Relaxed structures: Im-3m Cs(110) on P6/mmm AlB2(0001)

5 cells of Cs(110) on 18 of AlB2(0001), with [1-1-3] along [01-10]; the film is strained by +2.9% and +0.8% in the plane and −0.6% along its normal. The learned potential PET-MAD placed the film on the substrate, for up to three pairs of terminations. DFT then relaxed up to 6 Å on each side of the interface, with the rest of the substrate held and the rest of the film rigid, and the same atoms of each slab alone.

The interface (Al72B144Cs15), relaxed in r2SCAN+rVV10:
231
Lattice="-8.965 -5.1759 0 4.4825 -12.9398 0 0 0 38.4" pbc="T T F"
Al -4.478 -18.107 7.05
Al -2.984 -15.518 7.05
Al 0.004 -15.518 7.05
Al -4.478 -12.931 7.05
Al -1.49 -12.931 7.05
Al 1.499 -12.931 7.05
Al -5.972 -10.343 7.05
Al -2.984 -10.343 7.05
Al 0.004 -10.343 7.05
Al 2.993 -10.343 7.05
Al -7.466 -7.755 7.05
Al -4.478 -7.755 7.05
Al -1.49 -7.755 7.05
Al 1.499 -7.755 7.05
Al -5.972 -5.167 7.05
Al -2.984 -5.167 7.05
Al 0.004 -5.167 7.05
Al -1.49 -2.579 7.05
B -4.478 -16.387 8.833
B -4.476 -14.662 8.832
B -1.487 -14.662 8.832
B -5.972 -13.799 8.833
B -2.983 -13.799 8.833
B 0.005 -13.799 8.833
B -5.97 -12.074 8.832
B -2.982 -12.074 8.832
B 0.007 -12.074 8.832
B 2.995 -12.074 8.832
B -4.478 -11.211 8.833
B -1.489 -11.211 8.833
B 1.499 -11.211 8.833
B -7.464 -9.486 8.832
B -4.476 -9.486 8.832
B -1.488 -9.486 8.832
B 1.501 -9.486 8.832
B -5.972 -8.623 8.833
B -2.983 -8.623 8.833
B 0.005 -8.623 8.833
B -5.97 -6.898 8.832
B -2.982 -6.898 8.832
B 0.007 -6.898 8.832
B -7.466 -6.035 8.833
B -4.478 -6.035 8.833
B -1.489 -6.035 8.833
B 1.499 -6.035 8.833
B -7.464 -4.31 8.832
B -4.476 -4.31 8.832
B -1.487 -4.31 8.832
B -5.972 -3.447 8.833
B -2.983 -3.447 8.833
B 0.005 -3.447 8.833
B -2.982 -1.722 8.832
B 0.007 -1.722 8.832
B -1.489 -0.859 8.833
Al -2.99 -15.524 10.421
Al -0.001 -15.524 10.421
Al -4.484 -12.936 10.421
Al -1.495 -12.936 10.421
Al 1.493 -12.936 10.421
Al 4.481 -12.936 10.421
Al -5.978 -10.348 10.421
Al -2.99 -10.348 10.421
Al -0.001 -10.348 10.421
Al 2.987 -10.348 10.421
Al -7.472 -7.76 10.421
Al -4.484 -7.76 10.421
Al -1.496 -7.76 10.421
Al 1.493 -7.76 10.421
Al -5.978 -5.172 10.421
Al -2.99 -5.172 10.421
Al -0.001 -5.172 10.421
Al -1.496 -2.584 10.421
B -4.482 -16.39 12.046
B -4.482 -14.665 12.046
B -1.494 -14.665 12.046
B -2.988 -13.803 12.046
B 0 -13.803 12.046
B -5.977 -12.077 12.046
B -2.988 -12.077 12.046
B 0 -12.077 12.046
B 2.988 -12.077 12.046
B -4.482 -11.215 12.046
B -1.494 -11.215 12.046
B 1.494 -11.214 12.046
B -4.482 -9.489 12.046
B -1.494 -9.489 12.046
B 1.494 -9.489 12.046
B -5.977 -8.627 12.046
B -2.988 -8.627 12.046
B 0 -8.627 12.046
B 2.988 -8.627 12.046
B -5.977 -6.901 12.046
B -2.988 -6.901 12.046
B 0 -6.901 12.046
B -7.471 -6.039 12.046
B -4.482 -6.039 12.046
B -1.494 -6.039 12.046
B 1.494 -6.039 12.046
B -7.471 -4.313 12.046
B -4.482 -4.313 12.046
B -1.494 -4.313 12.046
B 1.494 -4.313 12.046
B -5.977 -3.451 12.046
B -2.988 -3.451 12.046
B 0 -3.451 12.046
B -2.988 -1.725 12.046
B 0 -1.725 12.046
B -1.494 -0.863 12.046
Al -2.988 -15.528 13.679
Al -4.482 -12.94 13.679
Al -1.494 -12.94 13.679
Al 1.494 -12.94 13.679
Al -5.977 -10.352 13.679
Al -2.988 -10.352 13.679
Al 0 -10.352 13.679
Al 2.988 -10.352 13.679
Al -7.471 -7.764 13.679
Al -4.482 -7.764 13.679
Al -1.494 -7.764 13.679
Al 1.494 -7.764 13.679
Al -5.977 -5.176 13.679
Al -2.988 -5.176 13.679
Al 0 -5.176 13.679
Al -4.482 -2.588 13.679
Al -1.494 -2.588 13.679
Al 0 0 13.679
B -4.484 -16.392 15.279
B -4.483 -14.667 15.272
B -1.495 -14.667 15.283
B -2.99 -13.805 15.28
B -0.002 -13.804 15.277
B -5.978 -12.08 15.282
B -2.989 -12.08 15.285
B -0.001 -12.08 15.279
B 2.988 -12.08 15.279
B -4.485 -11.216 15.285
B -1.495 -11.216 15.283
B 1.492 -11.217 15.278
B -4.483 -9.491 15.28
B -1.495 -9.492 15.275
B 1.494 -9.491 15.281
B -5.979 -8.629 15.283
B -2.99 -8.629 15.273
B -0.002 -8.629 15.282
B 2.987 -8.629 15.273
B -5.978 -6.903 15.278
B -2.989 -6.904 15.28
B -0.001 -6.903 15.278
B -7.473 -6.04 15.279
B -4.485 -6.041 15.279
B -1.496 -6.04 15.278
B 1.492 -6.04 15.28
B -7.471 -4.316 15.279
B -4.483 -4.316 15.279
B -1.494 -4.316 15.276
B 1.493 -4.316 15.278
B -5.978 -3.454 15.278
B -2.99 -3.453 15.281
B -0.002 -3.453 15.275
B -2.989 -1.727 15.274
B -0.001 -1.728 15.281
B -1.496 -0.865 15.276
Al -2.99 -15.541 17.031
Al -4.487 -12.941 17.031
Al -1.506 -12.948 17.047
Al 1.484 -12.949 17.027
Al -5.982 -10.364 17.047
Al -2.999 -10.371 17.033
Al -0.006 -10.364 17.04
Al 2.974 -10.369 17.028
Al -7.477 -7.773 17.038
Al -4.496 -7.772 17.031
Al -1.497 -7.769 17.029
Al 1.483 -7.772 17.039
Al -5.985 -5.186 17.032
Al -2.998 -5.185 17.041
Al -0.005 -5.187 17.027
Al -4.493 -2.601 17.037
Al -1.502 -2.598 17.031
Al -0.007 -0.011 17.042
B -4.486 -14.664 18.443
B -3.002 -8.65 18.448
B -2.993 -17.243 18.492
B -4.496 -16.419 18.511
B -1.498 -14.657 18.518
B 1.491 -14.662 18.473
B -3.004 -13.838 18.491
B -0.016 -13.835 18.483
B -5.981 -12.073 18.507
B -2.991 -12.069 18.525
B -0.004 -12.069 18.493
B 2.986 -12.069 18.495
B -4.497 -11.246 18.524
B -1.507 -11.242 18.508
B 1.48 -11.245 18.494
B -7.473 -9.479 18.487
B -4.485 -9.477 18.489
B -1.495 -9.479 18.463
B 1.491 -9.48 18.513
B -5.99 -8.658 18.518
B -0.015 -8.658 18.515
B 2.972 -8.659 18.456
B -5.98 -6.895 18.489
B -2.992 -6.894 18.511
B -0.004 -6.893 18.493
B -7.486 -6.071 18.491
B -4.495 -6.071 18.492
B -1.509 -6.069 18.491
B 1.48 -6.069 18.495
B -4.485 -4.304 18.492
B -1.498 -4.303 18.48
B -5.991 -3.48 18.49
B -3.002 -3.481 18.513
B -0.014 -3.477 18.476
B -0.004 -1.717 18.513
B -1.508 -0.895 18.481
Cs -4.748 -13.61 21.307
Cs 1.444 -13.111 21.265
Cs -2.799 -9.767 21.302
Cs -5.992 -5.194 21.295
Cs 0.001 -5.047 21.267
Cs -1.982 -13.83 26.608
Cs -5.569 -9.689 26.608
Cs 0.707 -9.171 26.608
Cs -2.879 -5.031 26.608
Cs -0.19 -0.372 26.608
Cs -5.119 -14.09 30.93
Cs 1.157 -13.572 30.93
Cs -2.43 -9.432 30.93
Cs -6.016 -5.291 30.93
Cs 0.26 -4.773 30.93

The strained slab of Im-3m Cs(110) alone (Cs15), relaxed in r2SCAN+rVV10:
15
Lattice="-8.965 -5.1759 0 4.4825 -12.9398 0 0 0 22.4" pbc="T T F"
Cs -5.264 -13.976 6.858
Cs 0.993 -13.463 6.855
Cs -2.589 -9.303 6.875
Cs -6.168 -5.173 6.864
Cs 0.104 -4.644 6.871
Cs -2.147 -13.805 11.223
Cs -5.733 -9.664 11.223
Cs 0.542 -9.146 11.223
Cs -3.044 -5.006 11.223
Cs -0.354 -0.347 11.223
Cs -5.284 -14.065 15.545
Cs 0.992 -13.547 15.545
Cs -2.594 -9.406 15.545
Cs -6.18 -5.266 15.545
Cs 0.095 -4.748 15.545

The interface (Al72B144Cs15), relaxed in r2SCAN+rVV10:
231
Lattice="-8.965 -5.1759 0 4.4825 -12.9398 0 0 0 38.4" pbc="T T F"
B -2.975 -17.242 7.513
B -4.47 -16.379 7.512
B -1.481 -16.379 7.512
B -4.469 -14.654 7.513
B -1.481 -14.654 7.513
B 1.507 -14.654 7.513
B -5.964 -13.791 7.512
B -2.975 -13.791 7.512
B 0.013 -13.791 7.512
B 3.001 -13.791 7.512
B -5.963 -12.066 7.513
B -2.975 -12.066 7.513
B 0.013 -12.066 7.513
B 3.002 -12.066 7.513
B -4.47 -11.203 7.512
B -1.481 -11.203 7.512
B 1.507 -11.203 7.512
B -7.457 -9.478 7.513
B -4.469 -9.478 7.513
B -1.481 -9.478 7.513
B 1.507 -9.478 7.513
B -5.964 -8.615 7.512
B -2.975 -8.615 7.512
B 0.013 -8.615 7.512
B -5.963 -6.89 7.513
B -2.975 -6.89 7.513
B 0.013 -6.89 7.513
B -7.458 -6.027 7.512
B -4.47 -6.027 7.512
B -1.481 -6.027 7.512
B 1.507 -6.027 7.512
B -4.469 -4.302 7.513
B -1.481 -4.302 7.513
B -2.975 -3.439 7.512
B 0.013 -3.439 7.512
B 0.013 -1.714 7.513
Al -4.471 -18.106 9.018
Al -2.977 -15.518 9.018
Al 0.012 -15.518 9.018
Al -4.471 -12.93 9.018
Al -1.482 -12.93 9.018
Al 1.506 -12.93 9.018
Al -5.965 -10.342 9.018
Al -2.976 -10.342 9.018
Al 0.012 -10.342 9.018
Al 3 -10.342 9.018
Al -7.459 -7.754 9.018
Al -4.471 -7.754 9.018
Al -1.482 -7.754 9.018
Al 1.506 -7.754 9.018
Al -5.965 -5.166 9.018
Al -2.977 -5.166 9.018
Al 0.012 -5.166 9.018
Al -1.482 -2.578 9.018
B -4.474 -16.39 10.762
B -4.474 -14.665 10.761
B -1.485 -14.665 10.761
B -5.968 -13.802 10.762
B -2.98 -13.802 10.762
B 0.008 -13.802 10.762
B -5.968 -12.077 10.761
B -2.98 -12.077 10.761
B 0.009 -12.077 10.761
B 2.997 -12.077 10.761
B -4.474 -11.214 10.762
B -1.486 -11.214 10.762
B 1.502 -11.214 10.762
B -7.462 -9.489 10.761
B -4.474 -9.489 10.761
B -1.485 -9.489 10.761
B 1.503 -9.489 10.761
B -5.968 -8.626 10.762
B -2.98 -8.626 10.762
B 0.008 -8.626 10.762
B -5.968 -6.901 10.761
B -2.98 -6.901 10.761
B 0.009 -6.901 10.761
B -7.463 -6.038 10.762
B -4.474 -6.038 10.762
B -1.486 -6.038 10.762
B 1.502 -6.038 10.762
B -7.462 -4.313 10.761
B -4.474 -4.313 10.761
B -1.485 -4.313 10.761
B -2.98 -3.45 10.762
B 0.008 -3.45 10.762
B -5.968 -3.45 10.762
B -2.98 -1.725 10.761
B 0.009 -1.725 10.761
B -1.486 -0.862 10.762
Al -2.988 -15.528 12.361
Al -4.482 -12.94 12.361
Al -1.494 -12.94 12.361
Al 1.494 -12.94 12.361
Al -5.977 -10.352 12.361
Al -2.988 -10.352 12.361
Al 0 -10.352 12.361
Al 2.988 -10.352 12.361
Al -7.471 -7.764 12.361
Al -4.482 -7.764 12.361
Al -1.494 -7.764 12.361
Al 1.494 -7.764 12.361
Al -5.977 -5.176 12.361
Al -2.988 -5.176 12.361
Al 0 -5.176 12.361
Al -4.482 -2.588 12.361
Al -1.494 -2.588 12.361
Al 0 0 12.361
B -4.482 -16.39 13.994
B -4.482 -14.665 13.994
B -1.494 -14.665 13.994
B -2.988 -13.803 13.994
B 0 -13.803 13.994
B -5.977 -12.077 13.994
B -2.988 -12.077 13.994
B 0 -12.077 13.994
B 2.988 -12.077 13.994
B -4.482 -11.215 13.994
B -1.494 -11.215 13.994
B 1.494 -11.214 13.994
B -4.482 -9.489 13.994
B -1.494 -9.489 13.994
B 1.494 -9.489 13.994
B -5.977 -8.627 13.994
B -2.988 -8.627 13.994
B 0 -8.627 13.994
B 2.988 -8.627 13.994
B -5.977 -6.901 13.994
B -2.988 -6.901 13.994
B 0 -6.901 13.994
B -7.471 -6.039 13.994
B -4.482 -6.039 13.994
B -1.494 -6.039 13.994
B 1.494 -6.039 13.994
B -7.471 -4.313 13.994
B -4.482 -4.313 13.994
B -1.494 -4.313 13.994
B 1.494 -4.313 13.994
B -5.977 -3.451 13.994
B -2.988 -3.451 13.994
B 0 -3.451 13.994
B -2.988 -1.725 13.994
B 0 -1.725 13.994
B -1.494 -0.863 13.994
Al -2.99 -15.528 15.639
Al -0.003 -15.527 15.62
Al -4.484 -12.937 15.63
Al -1.498 -12.937 15.636
Al 1.492 -12.939 15.634
Al 4.48 -12.938 15.636
Al -5.978 -10.353 15.64
Al -2.991 -10.354 15.629
Al -0.002 -10.354 15.637
Al 2.986 -10.352 15.619
Al -7.473 -7.763 15.619
Al -4.487 -7.763 15.636
Al -1.496 -7.762 15.619
Al 1.491 -7.761 15.636
Al -5.979 -5.174 15.637
Al -2.991 -5.175 15.636
Al -0.001 -5.175 15.634
Al -1.498 -2.587 15.637
B -4.484 -16.389 17.236
B -1.501 -16.388 17.236
B -4.483 -14.667 17.23
B -1.5 -14.665 17.237
B -2.992 -13.8 17.248
B -0.004 -13.796 17.234
B -2.99 -12.078 17.233
B 2.986 -12.08 17.227
B -4.487 -11.212 17.239
B -1.496 -11.212 17.248
B 1.488 -11.212 17.231
B -1.495 -9.492 17.229
B 1.488 -9.49 17.236
B -5.977 -8.625 17.233
B -2.995 -8.624 17.23
B -0.001 -8.624 17.235
B 2.983 -8.621 17.23
B -5.977 -6.902 17.231
B -2.993 -6.9 17.235
B 0 -6.902 17.226
B -7.475 -6.033 17.232
B -1.498 -6.034 17.229
B -4.485 -4.317 17.23
B 1.493 -4.317 17.232
B -2.99 -3.449 17.232
B -0.006 -3.449 17.234
B -2.989 -1.726 17.233
B -0.005 -1.725 17.234
B -2.991 -17.253 17.262
B 2.984 -13.8 17.255
B -5.981 -12.076 17.253
B -0.003 -12.076 17.26
B -4.486 -9.491 17.251
B -4.486 -6.036 17.258
B 1.491 -6.037 17.258
B -1.497 -4.315 17.256
Al -0.005 -15.528 18.857
Al -4.507 -12.957 18.944
Al 2.985 -10.352 18.865
Al -2.969 -10.334 18.943
Al -7.476 -7.762 18.853
Al -1.503 -7.762 18.865
Al -1.503 -12.949 19.004
Al 1.491 -12.944 19.005
Al -5.961 -10.344 19.037
Al -4.487 -7.757 19.041
Al 1.474 -7.772 19.032
Al -5.973 -5.176 19.018
Al -2.979 -5.173 19.019
Al 0.016 -5.173 19.005
Al -1.498 -2.59 19.04
Al -0.002 -0.007 19.016
Al -2.997 -15.533 19.061
Al 0.007 -10.348 19.052
Cs 2.894 -11.076 22.239
Cs -1.023 -7.275 22.243
Cs -3.375 -11.865 22.263
Cs -7.172 -7.757 22.258
Cs -4.329 -2.97 22.258
Cs -3.021 -16.986 26.676
Cs -0.331 -12.328 26.676
Cs -3.917 -8.187 26.676
Cs 2.358 -7.669 26.676
Cs -1.228 -3.529 26.676
Cs -3.468 -12.588 30.998
Cs 2.808 -12.07 30.998
Cs -7.054 -8.447 30.998
Cs -0.778 -7.93 30.998
Cs -4.364 -3.789 30.998
